Relaxed structures from a DFT study of the antiphase boundary on (0 1 1) with displacement vector 1/2[1 0 0] in fluorite PtAl2

They can include metastable forms and reference structures, such as a clean host or a free molecule. Learned potentials proposed many of the starting structures, and made any amorphous part.

The faulted cell (36 Al and 18 Pt atoms), relaxed in r2SCAN:
54
Lattice="4.1758 0 0.0001 0 5.9055 0.0024 0.001 0.0154 37.6945" pbc="T T T"
Al 2.088 1.475 -0.002
Pt 0 2.953 0
Al 2.088 4.446 0.002
Pt 2.087 0.002 2.088
Al 4.175 1.474 2.086
Al 0 4.436 2.084
Al 2.088 1.477 4.192
Pt 4.175 2.956 4.15
Al 2.087 4.437 4.195
Pt 2.088 0.006 6.278
Al 0 1.51 6.272
Al 0 4.407 6.269
Al 2.088 1.488 8.271
Al 2.088 4.431 8.27
Pt 0.001 2.96 8.4
Pt 2.089 2.96 10.447
Al 0.002 1.49 10.577
Al 0.002 4.433 10.576
Pt 0.002 0.009 12.567
Al 2.09 1.514 12.579
Al 2.09 4.411 12.575
Al 0.004 1.484 14.652
Pt 2.091 2.965 14.697
Al 0.003 4.444 14.655
Pt 0.004 0.013 16.756
Al 2.091 1.485 16.763
Al 2.092 4.447 16.761
Al 0.002 1.49 18.845
Pt 2.089 2.968 18.847
Al 0.001 4.446 18.849
Pt 4.174 0.018 20.936
Al 2.086 1.489 20.933
Al 2.087 4.451 20.931
Al 4.175 1.493 23.039
Pt 2.086 2.972 22.998
Al 4.174 4.452 23.042
Pt 0 0.022 25.125
Al 2.088 1.526 25.12
Al 2.088 4.422 25.116
Al 4.176 1.504 27.118
Al 4.176 4.447 27.117
Pt 2.089 2.977 27.247
Pt 0.002 2.976 29.295
Al 2.09 1.505 29.424
Al 2.09 4.449 29.424
Pt 2.09 0.025 31.414
Al 0.002 1.529 31.426
Al 0.002 4.426 31.422
Al 2.091 1.499 33.5
Pt 0.003 2.98 33.544
Al 2.09 4.459 33.502
Pt 2.091 0.028 35.604
Al 0.002 1.501 35.611
Al 0.003 4.462 35.608
